Relaxed structures from a DFT study of an O vacancy near the interface of amorphous HfO2 on amorphous InGa3Zn2O8

They can include metastable forms and reference structures, such as a clean host or a free molecule. Learned potentials proposed many of the starting structures, and made any amorphous part.

A periodic cell (Ga30Hf40In10O159Zn20), relaxed in r2SCAN:
259
Lattice="11 0 0 0 11 0 0 0 25.96" pbc="T T T"
O 6.288 8.368 0
Ga 0.858 4.836 0.201
O 0.627 1.332 0.381
Ga 1.804 9.344 0.551
O 4.505 5.728 0.732
O 4.287 10.979 0.662
O 0.546 8.022 0.804
O 3.443 8.446 0.916
Zn 4.753 1.883 0.986
O 10.256 5.817 0.954
In 9.724 2.425 1.09
O 7.669 9.958 1.321
Zn 7.26 0.841 1.728
O 1.821 5.501 1.688
O 7.168 5.854 1.703
Zn 7.071 7.961 1.788
In 9.766 9.814 1.824
O 1.011 10.355 1.922
Ga 1.393 1.287 2.136
O 6.201 2.608 2.139
Zn 5.698 4.568 2.09
Ga 4.497 9.765 2.098
O 3.147 2.023 2.179
Ga 0.49 6.764 2.272
O 9.031 7.785 2.316
O 0.58 3.027 2.39
O 9.33 0.849 2.47
O 8.871 3.703 2.545
Ga 8.881 5.585 2.519
In 3.449 6.77 2.471
Zn 2.63 3.833 2.722
O 5.229 8.071 2.857
O 5.755 0.043 3.018
O 1.675 7.85 3.176
O 4.232 4.916 3.387
O 3.311 10.158 3.453
Zn 7.544 2.828 3.624
O 10.565 5.789 3.56
Zn 4.038 0.993 3.708
Ga 1.471 9.66 3.722
Ga 0.162 4.066 3.893
O 10.314 9.624 3.983
O 1.162 0.739 4.067
O 8.148 6.048 4.268
In 10.081 0.792 4.504
In 9.065 7.934 4.477
Ga 6.706 10.64 4.526
O 1.885 4.316 4.562
Ga 5.457 7.871 4.711
O 7.114 8.876 4.695
O 8.006 0.984 4.914
O 3.454 6.936 4.882
O 10.217 2.963 5.023
O 6.58 3.533 5.087
Ga 3.449 5.091 5.172
O 3.637 1.953 5.26
Ga 7.203 5.164 5.528
O 1.653 9.42 5.619
O 5.877 6.401 5.709
O 5.88 0.234 6.06
In 1.97 1.017 6.058
Zn 5.019 2.881 6.139
Ga 2.815 8.119 6.137
O 4.624 8.707 6.311
O 9.758 7.866 6.446
O 10.749 0.263 6.551
Ga 7.451 1.17 6.734
Zn 0.028 9.281 6.702
Ga 10.489 3.35 6.79
O 4.048 4.525 6.837
O 7.981 5.147 7.226
O 1.055 2.505 7.295
O 10.584 5.095 7.302
Zn 5.665 7.251 7.387
Ga 5.042 10.242 7.418
O 3.199 10.929 7.469
O 9.081 2.311 7.556
O 6.299 2.373 7.559
Ga 9.15 6.566 7.599
O 2.058 7.48 7.706
O 8.232 10.812 7.829
Ga 9.904 0.624 8.201
Zn 0.958 5.911 8.244
O 7.434 7.561 8.236
In 7.702 3.622 8.671
O 0.438 9.825 8.668
Ga 4.196 4.702 8.751
Ga 7.404 9.375 8.758
O 4.551 6.68 8.867
Ga 2.259 10.343 8.928
Zn 1.741 2.655 9.001
Zn 5.387 1.693 9.12
O 3.743 2.909 9.152
O 10.225 6.885 9.19
Ga 2.855 7.398 9.452
O 6 4.636 9.555
O 2.384 5.483 9.587
O 3.481 9.164 9.685
O 1.936 0.783 9.987
O 9.884 1.019 10.031
Ga 10.72 8.69 9.989
O 7.121 2.082 10.091
O 8.937 9.315 10.062
In 6.332 6.651 10.152
O 8.864 4.172 10.441
O 6.398 8.918 10.387
O 4.779 0.649 10.566
O 1.331 7.835 10.597
O 1.142 3.164 10.747
Ga 9.562 5.883 10.668
Ga 4.833 9.858 10.812
Ga 8.267 0.949 10.981
Zn 0.455 0.435 11.121
In 3.308 2.003 11.186
O 8.144 6.88 11.153
Ga 1.855 4.827 11.399
Zn 7.243 3.498 11.562
Ga 7.958 8.835 11.632
O 3.554 4.039 11.681
O 10.979 5.334 11.685
O 0.06 9.603 11.84
O 5.105 6.735 11.856
In 10.287 3.139 12.013
O 7.66 10.695 12.177
O 8.362 2.102 12.484
Ga 4.74 5.102 12.503
Ga 1.137 8.051 12.483
O 4.656 9.454 12.537
O 0.022 1.293 12.818
O 2.118 6.335 12.807
O 2.887 0.963 12.931
O 6.236 4.155 12.968
Zn 5.766 8.028 13.25
O 1.299 3.73 13.331
O 7.654 8.272 13.339
O 10.612 7.421 13.416
Zn 10.384 10.41 13.462
Zn 3.455 10.232 13.701
O 9.715 4.196 13.797
Hf 0.252 5.525 13.865
O 2.132 8.642 14.033
Hf 7.419 0.803 14.079
Hf 1.602 1.957 14.094
O 4.293 5.27 14.348
Zn 8.954 7.502 14.536
O 5.746 2.031 14.688
Hf 3.179 6.945 14.707
O 8.927 10.679 14.719
Hf 5.707 4.022 15.036
O 4.931 7.943 14.988
O 0.526 10.765 15.046
O 8.487 2.136 15.321
O 6.129 10.623 15.283
O 1.661 5.69 15.357
O 3.071 2.486 15.488
O 7.301 5.067 15.58
O 10.063 5.959 15.602
O 3.286 10.61 15.577
O 0.454 2.157 15.761
Hf 9.107 4.104 15.789
Hf 9.954 0.849 16.098
Hf 4.617 1.01 16.116
O 7.953 7.915 16.14
Hf 1.551 9.462 16.184
Hf 6.163 8.873 16.45
O 2.706 7.694 16.598
O 10.988 8.103 16.706
O 5.394 3.927 17.022
O 10.947 4.109 17.028
Hf 0.672 6.196 17.076
Hf 1.837 2.992 17.15
O 10.123 10.382 17.493
O 5.948 1.202 17.621
O 5.474 7.181 17.557
O 8.427 4.265 17.703
Hf 9.131 8.494 17.744
Hf 6.835 5.62 17.803
O 9.518 1.826 17.875
O 3.492 1.869 17.888
O 7.49 9.698 17.919
O 2.125 10.097 17.919
O 2.171 4.831 18.006
O 4.938 9.705 17.952
Hf 3.678 8.076 18.447
O 1.042 1.796 18.567
O 8.231 6.842 18.667
Hf 5.271 2.838 18.809
Hf 10.048 3.641 18.886
O 10.739 5.759 18.893
O 1.647 7.512 18.985
Hf 6.399 10.936 19.237
Hf 10.059 0.414 19.255
Hf 2.66 0.508 19.329
O 6.058 4.767 19.413
O 10.128 8.439 19.544
O 3.826 6.449 19.678
O 6.911 2.091 19.8
Hf 1.77 5.622 19.924
O 4.617 0.931 19.997
O 3.243 9.414 20.102
O 8.354 10.805 20.131
O 8.838 4.52 20.244
O 0.761 10.791 20.185
O 0.712 3.905 20.319
O 4.172 3.438 20.431
Hf 9.454 6.492 20.439
O 9.841 2.084 20.457
Hf 0.962 8.771 20.518
O 6.131 9.745 20.949
O 2.346 1.612 21.139
Hf 4.731 5.315 21.184
Hf 7.619 3.245 21.289
O 0.4 6.786 21.262
O 8.045 7.679 21.308
Hf 0.538 2.298 21.536
O 2.646 5.582 21.748
Hf 8.1 9.62 21.816
Hf 4.356 9.038 21.874
O 10.262 9.469 21.934
Hf 4.199 2.006 22.005
O 6.633 4.89 21.973
O 5.287 7.173 22.015
O 2.269 8.43 22.159
O 6.218 2.131 22.5
O 9.133 5.7 22.452
O 4.205 10.957 22.521
O 8.696 2.808 22.947
O 4.234 3.967 22.902
Hf 7.234 6.663 22.939
O 0.46 3.48 23.13
Hf 1.617 6.75 23.082
O 0.417 0.93 23.231
O 7.21 8.688 23.497
O 8.663 10.754 23.497
Hf 10.655 10.145 23.746
Hf 9.636 4.388 23.887
O 3.158 1.71 24.023
O 0.301 8.189 23.961
O 4.274 8.916 24.019
Hf 7.095 2.185 24.405
O 3.096 6.354 24.402
O 0.304 5.781 24.522
O 5.787 5.951 24.46
Hf 3.912 10.855 24.559
O 6.059 0.296 24.676
Hf 1.256 2.178 24.665
O 8.482 6.527 24.718
Hf 4.132 4.471 24.791
O 1.912 10.279 24.949
O 8.013 3.911 25.069
Hf 7.484 9.95 25.155
O 5.41 2.987 25.397
Hf 10.178 7.348 25.403
Hf 4.628 7.443 25.362
O 10.66 3.489 25.528
O 2.319 3.818 25.475
O 9.592 9.403 25.518
Zn 7.184 5.47 25.808
O 8.192 1.262 25.888

A periodic cell (Ga30Hf40In10O159Zn20, charge +1, net moment 1 μB), relaxed in r2SCAN:
259
Lattice="11 0 0 0 11 0 0 0 25.96" pbc="T T T"
O 6.258 8.389 0.006
Ga 0.853 4.838 0.181
O 0.608 1.322 0.383
Ga 1.792 9.36 0.553
O 4.498 5.731 0.737
O 4.284 10.979 0.672
O 10.261 5.834 0.947
O 0.467 8.098 0.858
O 3.423 8.448 0.91
Zn 4.757 1.882 0.972
In 9.728 2.421 1.088
O 7.681 9.951 1.315
Zn 7.269 0.832 1.723
O 1.811 5.504 1.671
O 7.158 5.841 1.701
Zn 7.057 7.957 1.77
In 9.774 9.79 1.81
O 1.046 10.372 1.954
Ga 1.394 1.284 2.126
O 6.195 2.611 2.141
Zn 5.675 4.566 2.054
Ga 4.488 9.76 2.097
O 3.145 2.02 2.175
Ga 0.496 6.77 2.269
O 8.991 7.763 2.336
O 0.582 3.021 2.385
In 3.454 6.756 2.441
O 9.32 0.844 2.473
Ga 8.879 5.618 2.51
O 8.908 3.725 2.551
Zn 2.601 3.832 2.696
O 5.221 8.063 2.855
O 5.766 0.039 3.014
O 1.707 7.837 3.164
O 4.21 4.891 3.378
O 3.337 10.156 3.489
Zn 7.533 2.888 3.585
O 10.573 5.801 3.562
Zn 4.055 1.006 3.682
Ga 1.499 9.645 3.729
Ga 0.122 4.06 3.871
O 10.299 9.612 3.969
O 1.147 0.748 4.086
O 8.161 6.038 4.284
In 10.056 0.76 4.495
In 9.047 7.936 4.487
Ga 6.713 10.614 4.51
O 1.857 4.253 4.577
Ga 5.431 7.841 4.704
O 7.082 8.853 4.729
O 3.481 6.907 4.88
O 7.999 0.927 4.96
O 10.203 2.944 5.02
O 6.623 3.524 5.108
Ga 3.42 5.054 5.149
O 3.69 1.972 5.246
Ga 7.215 5.17 5.543
O 1.612 9.319 5.596
O 5.889 6.406 5.735
In 1.906 1.258 5.986
O 5.868 0.208 6.057
Zn 5.04 2.937 6.132
Ga 2.763 8.037 6.123
O 4.571 8.702 6.354
O 9.727 7.89 6.468
O 10.686 0.259 6.572
Ga 7.423 1.158 6.748
Zn 0.026 9.293 6.696
Ga 10.406 3.371 6.78
O 4.019 4.529 6.834
O 8.003 5.127 7.239
Ga 4.726 10.376 7.211
O 0.979 2.566 7.325
O 10.592 5.113 7.277
O 2.991 0.034 7.377
Zn 5.669 7.277 7.391
O 9.026 2.295 7.557
O 6.275 2.361 7.563
Ga 9.21 6.525 7.582
O 2.047 7.422 7.707
O 8.14 10.792 7.925
Ga 9.86 0.637 8.202
O 7.461 7.547 8.211
Zn 0.978 5.848 8.275
In 7.671 3.622 8.689
O 0.435 9.775 8.671
Ga 4.167 4.698 8.751
Ga 7.718 9.246 8.849
O 4.566 6.696 8.863
Ga 2.207 10.365 8.9
Zn 1.719 2.654 9.015
Zn 5.366 1.72 9.128
O 3.715 2.901 9.148
O 10.258 6.86 9.211
Ga 2.885 7.407 9.424
O 5.968 4.634 9.532
O 3.529 9.208 9.525
O 2.412 5.467 9.592
O 1.914 0.785 9.982
O 9.858 0.989 10.026
Ga 10.826 8.635 10.024
O 7.1 2.095 10.11
In 6.317 6.634 10.151
O 9.057 9.258 10.158
O 6.442 8.982 10.268
O 8.853 4.175 10.445
O 4.765 0.65 10.544
O 1.44 7.835 10.621
Ga 9.555 5.879 10.687
Ga 4.841 9.861 10.748
O 1.133 3.166 10.757
Ga 8.249 0.96 10.994
Zn 0.439 0.42 11.12
O 8.124 6.89 11.133
In 3.29 1.995 11.197
Ga 1.86 4.817 11.422
Zn 7.262 3.503 11.592
O 3.558 4.026 11.692
O 10.982 5.341 11.694
Ga 7.966 8.826 11.678
O 5.097 6.729 11.842
O 0.133 9.581 11.859
In 10.298 3.138 12.048
O 7.66 10.676 12.168
O 8.363 2.094 12.495
Ga 4.738 5.097 12.514
Ga 1.178 8.033 12.519
O 4.641 9.414 12.459
O 0.012 1.274 12.806
O 2.13 6.311 12.829
O 2.885 0.937 12.927
O 6.251 4.18 12.971
Zn 5.751 8.015 13.244
O 1.282 3.701 13.333
O 10.622 7.414 13.421
O 7.645 8.24 13.36
Zn 10.418 10.39 13.473
Zn 3.496 10.211 13.685
O 9.703 4.203 13.807
Hf 0.259 5.513 13.884
Hf 7.425 0.798 14.098
Hf 1.59 1.915 14.107
O 2.157 8.628 14.053
O 4.313 5.264 14.36
Zn 8.962 7.468 14.559
O 5.747 2.035 14.688
Hf 3.191 6.927 14.738
O 8.953 10.675 14.71
Hf 5.743 4.026 15.044
O 4.935 7.949 14.981
O 0.578 10.812 15.039
O 8.476 2.127 15.331
O 6.142 10.618 15.271
O 1.67 5.669 15.376
O 3.047 2.454 15.488
O 7.334 5.065 15.592
O 10.076 5.95 15.614
O 3.318 10.586 15.563
O 0.41 2.206 15.745
Hf 9.136 4.084 15.818
Hf 9.961 0.853 16.1
Hf 4.615 1.012 16.115
O 7.959 7.903 16.149
Hf 1.565 9.466 16.184
Hf 6.173 8.873 16.454
O 2.711 7.688 16.611
O 0 8.107 16.696
O 5.4 3.937 17.019
O 10.958 4.122 17.058
Hf 0.687 6.204 17.095
Hf 1.835 3.001 17.15
O 10.154 10.382 17.483
O 5.953 1.207 17.61
O 5.482 7.184 17.552
O 8.437 4.266 17.721
Hf 9.144 8.498 17.745
Hf 6.851 5.628 17.809
O 9.523 1.83 17.871
O 3.5 1.878 17.884
O 7.51 9.712 17.902
O 2.147 10.1 17.911
O 2.185 4.833 18.016
O 4.955 9.706 17.953
Hf 3.688 8.079 18.454
O 1.05 1.793 18.553
O 8.241 6.85 18.676
Hf 5.276 2.844 18.805
Hf 10.057 3.646 18.906
O 10.748 5.766 18.91
O 1.653 7.515 18.989
Hf 10.065 0.414 19.249
Hf 6.407 10.942 19.227
Hf 2.673 0.512 19.325
O 6.074 4.767 19.417
O 10.135 8.447 19.544
O 3.836 6.454 19.679
O 6.917 2.095 19.794
Hf 1.777 5.623 19.933
O 4.627 0.937 19.991
O 3.25 9.422 20.101
O 8.359 10.808 20.124
O 0.768 10.797 20.182
O 0.726 3.901 20.326
O 8.855 4.528 20.271
O 9.858 2.08 20.448
O 4.181 3.443 20.43
Hf 9.458 6.503 20.453
Hf 0.966 8.778 20.52
O 6.132 9.749 20.931
O 2.36 1.606 21.134
Hf 4.737 5.322 21.185
Hf 7.607 3.255 21.284
O 0.403 6.792 21.271
O 8.047 7.687 21.318
Hf 0.552 2.282 21.53
O 2.655 5.592 21.753
Hf 8.092 9.631 21.811
Hf 4.364 9.046 21.871
O 10.261 9.465 21.937
Hf 4.206 2.01 22.002
O 6.635 4.902 21.981
O 5.284 7.179 22.019
O 2.274 8.439 22.155
O 6.222 2.139 22.502
O 9.132 5.724 22.488
O 4.223 10.964 22.525
O 8.705 2.795 22.924
O 4.235 3.968 22.899
Hf 7.226 6.68 22.95
O 0.48 3.466 23.127
Hf 1.62 6.763 23.081
O 0.421 0.927 23.228
O 7.161 8.717 23.478
O 8.655 10.761 23.491
Hf 10.649 10.149 23.743
Hf 9.662 4.357 23.852
O 3.166 1.714 24.025
O 0.328 8.206 23.983
O 4.255 8.919 24.018
Hf 7.099 2.199 24.402
O 3.083 6.348 24.413
O 0.295 5.785 24.511
O 5.774 5.957 24.465
Hf 3.92 10.86 24.561
O 6.061 0.313 24.692
Hf 1.263 2.163 24.668
O 8.436 6.637 24.749
Hf 4.127 4.471 24.783
O 8.019 3.945 25.025
O 1.913 10.307 24.962
Hf 7.478 9.946 25.144
O 5.418 3.003 25.404
Hf 4.614 7.45 25.351
Hf 10.173 7.352 25.394
O 10.66 3.487 25.523
O 2.317 3.81 25.479
O 9.582 9.416 25.502
Zn 7.194 5.487 25.798
O 8.193 1.296 25.897

A periodic cell (Ga30Hf40In10O159Zn20, charge +2), relaxed in r2SCAN:
259
Lattice="11 0 0 0 11 0 0 0 25.96" pbc="T T T"
O 8.191 1.394 0.024
O 6.225 8.368 0.023
Ga 0.82 4.912 0.112
O 0.614 1.337 0.484
Ga 1.816 9.44 0.615
Zn 4.813 1.853 0.772
O 4.463 5.762 0.84
O 4.283 10.962 0.754
O 10.268 5.909 0.926
O 0.323 8.327 0.921
O 3.398 8.481 0.997
In 9.786 2.418 1.114
O 7.722 9.885 1.314
O 1.78 5.686 1.571
Zn 7.332 0.771 1.706
O 7.161 5.85 1.722
Zn 7.065 7.959 1.78
In 9.789 9.765 1.82
O 3.227 2.104 2.074
Zn 2.616 3.954 2.112
Zn 5.642 4.631 2.103
O 1.363 10.466 2.091
Ga 1.495 1.343 2.213
O 6.066 2.65 2.284
Ga 0.435 6.871 2.258
Ga 4.456 9.888 2.281
O 0.701 3.119 2.402
O 9.038 7.716 2.398
O 9.34 0.823 2.516
O 8.929 3.735 2.526
Ga 8.884 5.628 2.548
In 3.41 6.826 2.544
O 5.193 8.132 2.901
O 5.848 0.097 3.002
O 1.65 7.935 3.168
O 4.02 4.757 3.34
Zn 4.666 1.817 3.413
O 10.648 5.784 3.573
Zn 7.679 2.866 3.667
Ga 1.492 9.706 3.848
Ga 0.151 4.043 3.913
O 10.394 9.627 3.94
O 3.474 10.168 3.905
O 1.158 0.875 4.17
O 8.21 6.027 4.339
In 9.17 7.903 4.521
Ga 6.825 10.632 4.474
In 10.054 0.74 4.569
O 7.23 8.872 4.612
Ga 5.575 7.956 4.703
O 3.196 6.719 4.827
O 1.762 3.926 4.939
O 7.947 1.036 4.968
O 10.107 2.957 5.005
O 6.554 3.647 4.979
Ga 3.309 4.943 5.108
O 3.962 1.693 5.188
Ga 7.173 5.239 5.581
O 5.811 6.464 5.702
O 1.65 9.346 5.697
Ga 4.048 10.661 5.7
In 1.954 1.957 5.784
O 5.874 10.934 6.038
Zn 5.123 3.03 6.087
Ga 2.692 7.904 6.086
O 4.454 8.729 6.114
O 9.748 7.842 6.495
O 10.35 0.1 6.566
Ga 7.303 1.03 6.794
Ga 10.193 3.368 6.799
O 3.959 4.431 6.772
Zn 0.024 9.274 6.766
O 10.531 5.089 7.244
O 3.128 0.314 7.258
O 7.932 5.051 7.27
Zn 5.546 7.439 7.345
O 0.708 2.41 7.374
O 6.12 2.227 7.536
O 8.856 2.274 7.565
Ga 9.155 6.473 7.591
O 1.973 7.343 7.666
O 8.003 10.8 8.036
O 7.397 7.54 8.108
Ga 9.763 0.66 8.203
Zn 0.886 5.812 8.315
Zn 4.597 1.365 8.367
O 0.522 9.784 8.642
Ga 4.06 4.693 8.722
Ga 2.284 10.442 8.721
In 7.463 3.509 8.761
O 4.5 6.713 8.771
Ga 7.734 9.181 8.835
Zn 1.516 2.625 9.045
O 3.507 2.899 9.001
O 10.221 6.833 9.192
Ga 2.829 7.419 9.364
O 3.5 9.202 9.385
O 5.818 4.63 9.481
O 2.375 5.452 9.568
O 1.967 0.796 9.918
O 9.864 0.965 10.023
Ga 10.861 8.669 10
O 4.776 0.58 10.102
In 6.253 6.612 10.077
O 9.075 9.223 10.125
O 7.031 2.089 10.222
O 6.419 8.943 10.196
O 8.776 4.165 10.452
O 1.426 7.81 10.591
Ga 4.815 9.848 10.605
O 0.983 3.206 10.741
Ga 9.5 5.855 10.67
Ga 8.222 0.942 10.962
In 3.519 1.97 11.026
Zn 0.512 0.458 11.099
O 8.058 6.887 11.055
Ga 1.82 4.795 11.423
O 3.55 4 11.596
Ga 7.94 8.804 11.634
Zn 7.268 3.438 11.675
O 10.934 5.391 11.7
O 5.063 6.71 11.793
O 0.171 9.607 11.812
In 10.281 3.107 12.055
O 7.655 10.646 12.137
O 4.633 9.472 12.341
O 8.433 2.024 12.525
Ga 4.728 5.067 12.459
Ga 1.185 8.046 12.488
O 3.067 1.048 12.825
O 0.171 1.282 12.84
O 2.108 6.328 12.795
O 6.189 4.115 13.001
Zn 5.701 8.036 13.161
O 1.339 3.793 13.293
O 7.602 8.218 13.312
O 10.627 7.472 13.437
Zn 10.453 10.405 13.432
Zn 3.502 10.244 13.608
O 9.719 4.181 13.799
Hf 0.224 5.551 13.858
Hf 1.797 2.048 14.017
O 2.2 8.641 14.002
Hf 7.484 0.777 14.085
O 4.259 5.26 14.289
Zn 8.969 7.566 14.514
O 5.845 2.004 14.727
Hf 3.187 6.926 14.688
O 8.967 10.64 14.698
O 4.939 7.942 14.926
Hf 5.586 3.968 15.072
O 0.474 10.6 15.07
O 8.594 2.095 15.318
O 1.651 5.691 15.338
O 6.149 10.581 15.255
O 3.273 2.607 15.426
O 3.256 10.676 15.471
O 7.229 4.988 15.606
O 10.043 5.938 15.603
O 0.683 2.02 15.72
Hf 9.059 4.094 15.78
Hf 10.05 0.811 16.072
Hf 4.676 0.952 16.099
O 7.979 7.884 16.121
Hf 1.602 9.416 16.16
Hf 6.183 8.826 16.41
O 2.76 7.67 16.589
O 0.02 8.067 16.726
O 10.957 4.034 16.973
Hf 1.909 2.977 17.122
O 5.367 3.958 17.085
Hf 0.649 6.144 17.051
O 5.501 7.165 17.547
O 10.089 10.355 17.496
O 5.998 1.198 17.612
O 8.452 4.243 17.724
Hf 9.147 8.463 17.731
O 3.53 1.81 17.83
Hf 6.836 5.574 17.812
O 9.604 1.801 17.86
O 7.479 9.64 17.907
O 4.93 9.715 17.868
O 2.153 10.088 17.894
O 2.164 4.815 17.994
Hf 3.704 8.06 18.431
O 1.123 1.841 18.587
O 8.242 6.812 18.677
Hf 5.281 2.807 18.814
Hf 10.098 3.611 18.874
O 10.761 5.724 18.893
O 1.678 7.505 18.997
Hf 6.397 10.9 19.186
Hf 10.044 0.384 19.253
Hf 2.669 0.497 19.299
O 6.124 4.709 19.469
O 10.134 8.41 19.545
O 3.854 6.403 19.639
O 6.919 2.073 19.809
Hf 1.784 5.608 19.91
O 4.621 0.925 19.985
O 3.279 9.397 20.09
O 8.328 10.784 20.101
O 0.767 10.768 20.156
O 8.9 4.499 20.281
O 9.89 2.054 20.439
O 4.162 3.423 20.425
O 0.743 3.897 20.36
Hf 9.448 6.49 20.44
Hf 0.972 8.757 20.484
O 6.1 9.721 20.901
O 2.365 1.547 21.173
Hf 4.731 5.31 21.166
Hf 7.592 3.278 21.251
O 0.396 6.787 21.274
O 8.036 7.671 21.336
Hf 0.575 2.273 21.53
O 2.664 5.62 21.744
Hf 8.038 9.629 21.788
Hf 4.358 9.036 21.876
O 10.196 9.483 21.925
Hf 4.215 1.987 21.993
O 6.615 4.902 22.012
O 5.258 7.164 22.021
O 2.266 8.46 22.147
O 6.222 2.144 22.521
O 9.107 5.726 22.524
O 4.245 10.951 22.569
O 8.727 2.772 22.886
O 4.201 3.948 22.891
Hf 7.192 6.678 22.959
Hf 1.625 6.79 23.059
O 0.55 3.443 23.157
O 0.398 0.936 23.282
O 7.054 8.739 23.441
O 8.563 10.798 23.474
Hf 10.577 10.168 23.709
Hf 9.705 4.317 23.792
O 0.348 8.257 23.997
O 3.198 1.726 24.096
O 4.21 8.895 24.061
Hf 7.162 2.203 24.373
O 3.056 6.323 24.442
O 0.261 5.82 24.469
O 5.731 5.953 24.52
Hf 3.93 10.838 24.589
Hf 1.286 2.123 24.721
Hf 4.132 4.479 24.747
O 6.062 0.341 24.788
O 8.375 6.785 24.778
O 8.039 3.998 24.949
O 1.936 10.389 25.028
Hf 7.432 9.878 25.114
O 5.488 3.063 25.391
Hf 4.553 7.448 25.435
Hf 10.149 7.401 25.368
O 9.516 9.445 25.43
O 10.677 3.499 25.526
O 2.338 3.814 25.605
Zn 7.22 5.505 25.799
